Relaxed crystal structures

CaCu9In2 (P4/mbm), relaxed in r2SCAN:
{"group": "P4/mbm", "cell": {"a": 8.369, "c": 4.986}, "sites": [["Ca", "2a", 0, 0, 0], ["Cu", "2c", 0, 0.5, 0.5], ["Cu", "8j", 0.0642, 0.2057, 0.5], ["Cu", "8k", 0.1764, 0.6764, 0.247], ["In", "4g", 0.3759, 0.8759, 0]]}

CaCu4Zn5In2 (P4/mbm), relaxed in r2SCAN:
{"group": "P4/mbm", "cell": {"a": 8.548, "c": 5.111}, "sites": [["Ca", "2a", 0, 0, 0], ["Zn", "2c", 0, 0.5, 0.5], ["Zn", "8j", 0.0629, 0.2038, 0.5], ["Cu", "8k", 0.1752, 0.6752, 0.2455], ["In", "4g", 0.3731, 0.8731, 0]]}

NaCu4Zn5Sn2 (P4/mbm), relaxed in r2SCAN:
{"group": "P4/mbm", "cell": {"a": 8.632, "c": 5.053}, "sites": [["Na", "2a", 0, 0, 0], ["Zn", "2c", 0, 0.5, 0.5], ["Zn", "8j", 0.0613, 0.1997, 0.5], ["Cu", "8k", 0.1724, 0.6724, 0.2487], ["Sn", "4g", 0.3663, 0.8663, 0]]}

NaCu5Cd2Ga4 (P4/mbm), relaxed in r2SCAN:
{"group": "P4/mbm", "cell": {"a": 8.581, "c": 5.092}, "sites": [["Na", "2a", 0, 0, 0], ["Cu", "2c", 0, 0.5, 0.5], ["Cu", "8j", 0.0576, 0.2051, 0.5], ["Ga", "8k", 0.1808, 0.6808, 0.2519], ["Cd", "4g", 0.378, 0.878, 0]]}

NaCu4Cd7 (P4/mbm), relaxed in PBEsol:
{"group": "P4/mbm", "cell": {"a": 9.281, "c": 5.038}, "sites": [["Na", "2a", 0, 0, 0], ["Cd", "2c", 0, 0.5, 0.5], ["Cd", "8j", 0.0648, 0.203, 0.5], ["Cu", "8k", 0.1782, 0.6782, 0.239], ["Cd", "4g", 0.3759, 0.8759, 0]]}

NaCu4Cd2Ga5 (P4/mbm), relaxed in r2SCAN:
{"group": "P4/mbm", "cell": {"a": 8.68, "c": 5.131}, "sites": [["Na", "2a", 0, 0, 0], ["Ga", "2c", 0, 0.5, 0.5], ["Ga", "8j", 0.0637, 0.2036, 0.5], ["Cu", "8k", 0.1754, 0.6754, 0.2437], ["Cd", "4g", 0.3736, 0.8736, 0]]}

NaCu4Cd2ZnGa4 (P4/mbm), relaxed in r2SCAN:
{"group": "P4/mbm", "cell": {"a": 8.582, "c": 5.144}, "sites": [["Na", "2a", 0, 0, 0], ["Zn", "2c", 0, 0.5, 0.5], ["Ga", "8j", 0.0581, 0.2071, 0.5], ["Cu", "8k", 0.1787, 0.6787, 0.2437], ["Cd", "4g", 0.3769, 0.8769, 0]]}

Cu4In3Ga5 (P4/mbm), relaxed in PBEsol:
{"group": "P4/mbm", "cell": {"a": 8.915, "c": 5.074}, "sites": [["In", "2a", 0, 0, 0], ["Ga", "2c", 0, 0.5, 0.5], ["Ga", "8j", 0.0681, 0.1991, 0.5], ["Cu", "8k", 0.1698, 0.6698, 0.2449], ["In", "4g", 0.3676, 0.8676, 0]]}
